Relaxed surfaces of V3O7 (C2/m)

Miller indices refer to the conventional cell with roughly a = 19.1 Å, b = 3.6 Å, c = 10.2 Å, beta = 100.6°. A slab's termination, or an adsorbate's site, needn't be the most stable one. Unless it was free, the lattice is the bulk crystal's, which may come from another functional.

A (001) slab (21 O and 9 V atoms, net moment 3 μB), relaxed in r2SCAN with the first 8 atoms held:
30
Lattice="3.5591 0 0 -1.7796 9.7091 0 0 0 22.7313" pbc="T T F"
V 0 3.548 11.335
V 0 0 11.366
O 1.78 0 11.366
O 0 1.904 11.353
O 1.78 4.025 11.375
O 0 5.684 11.356
V 1.78 6.162 11.396
O 1.78 7.806 11.378
O 1.78 0.004 7.259
O 0 1.954 7.339
O 1.78 4.063 7.323
O 0 5.656 7.329
O 1.78 7.766 7.352
V 1.78 9.706 7.726
V 0 3.579 7.751
V 1.78 6.137 7.771
O 0 0 9.348
O 0 3.629 9.388
O 1.78 6.087 9.4
O 0 3.622 13.331
O 1.78 6.08 13.344
O 0 0 13.384
V 0 0.003 15.005
V 0 3.573 14.96
V 1.78 6.13 14.98
O 0 1.943 15.38
O 1.78 4.053 15.402
O 0 5.646 15.408
O 1.78 7.755 15.393
O 0 9.705 15.472

A (001) slab with CO added as an adsorbate (1 C, 43 O and 18 V atoms, net moment 6 μB), relaxed in r2SCAN with the first 38 atoms held:
62
Lattice="7.1182 0 0 -1.7796 9.7091 0 0 0 22.7313" pbc="T T F"
O 1.78 0.004 6.009
O 5.339 0.004 6.009
O 0 1.954 6.089
O 3.559 1.954 6.089
O 1.78 4.063 6.073
O 5.339 4.063 6.073
O 0 5.656 6.079
O 3.559 5.656 6.079
O 1.78 7.766 6.102
O 5.339 7.766 6.102
V 0 3.579 6.501
V 3.559 3.579 6.501
V 1.78 6.137 6.521
V 5.339 6.137 6.521
V -1.78 9.706 6.476
V 1.78 9.706 6.476
O 0 0 8.098
O 3.559 0 8.098
O 0 3.629 8.138
O 3.559 3.629 8.138
O 1.78 6.087 8.15
O 5.339 6.087 8.15
V 0 0 10.116
O 1.78 0 10.116
V 3.559 0 10.116
O 5.339 0 10.116
O 0 1.904 10.103
O 3.559 1.904 10.103
V 0 3.548 10.085
V 3.559 3.548 10.085
O 1.78 4.025 10.125
O 5.339 4.025 10.125
O 0 5.684 10.106
O 3.559 5.684 10.106
V 1.78 6.162 10.146
V 5.339 6.162 10.146
O 1.78 7.806 10.128
O 5.339 7.806 10.128
O 0 0.003 12.125
O 3.559 0.028 12.118
O -0.005 3.625 12.069
O 3.563 3.623 12.07
O 1.779 6.068 12.115
O 5.338 6.082 12.078
V 0.001 0.009 13.748
V 3.561 0.025 13.741
V 0 3.575 13.699
V 3.559 3.58 13.7
V 5.34 6.135 13.716
V 1.777 6.148 13.76
O -0.005 1.949 14.121
O 3.564 1.956 14.133
O 1.778 4.039 14.136
O 5.339 4.052 14.15
O -0.014 5.65 14.138
O 3.573 5.649 14.141
O 1.777 7.792 14.091
O 5.34 7.758 14.137
O 1.777 0.011 14.222
O 5.339 0.006 14.222
C 1.829 6.071 16.409
O 1.928 6.112 17.528

A (001) slab (42 O and 18 V atoms, net moment 6 μB), relaxed in r2SCAN with the first 38 atoms held:
60
Lattice="7.1182 0 0 -1.7796 9.7091 0 0 0 22.7313" pbc="T T F"
O 1.78 0.004 6.009
O 5.339 0.004 6.009
O 0 1.954 6.089
O 3.559 1.954 6.089
O 1.78 4.063 6.073
O 5.339 4.063 6.073
O 0 5.656 6.079
O 3.559 5.656 6.079
O 1.78 7.766 6.102
O 5.339 7.766 6.102
V 0 3.579 6.501
V 3.559 3.579 6.501
V 1.78 6.137 6.521
V 5.339 6.137 6.521
V -1.78 9.706 6.476
V 1.78 9.706 6.476
O 0 0 8.098
O 3.559 0 8.098
O 0 3.629 8.138
O 3.559 3.629 8.138
O 1.78 6.087 8.15
O 5.339 6.087 8.15
V 0 0 10.116
O 1.78 0 10.116
V 3.559 0 10.116
O 5.339 0 10.116
O 0 1.904 10.103
O 3.559 1.904 10.103
V 0 3.548 10.085
V 3.559 3.548 10.085
O 1.78 4.025 10.125
O 5.339 4.025 10.125
O 0 5.684 10.106
O 3.559 5.684 10.106
V 1.78 6.162 10.146
V 5.339 6.162 10.146
O 1.78 7.806 10.128
O 5.339 7.806 10.128
O 0 0.001 12.127
O 3.559 0.002 12.128
O 0.001 3.629 12.076
O 3.559 3.628 12.077
O 1.78 6.077 12.092
O 5.339 6.077 12.091
V 0.001 3.575 13.707
V 3.56 3.575 13.708
V 1.78 6.132 13.73
V 5.339 6.132 13.729
V -0.001 0.005 13.751
V 3.559 0.006 13.751
O 0.001 1.948 14.123
O 3.56 1.949 14.125
O 5.34 4.054 14.149
O 1.78 7.756 14.138
O 5.339 7.756 14.137
O 1.78 -0.001 14.222
O 5.34 -0.001 14.222
O 1.78 4.055 14.151
O 0 5.652 14.16
O 3.56 5.65 14.16
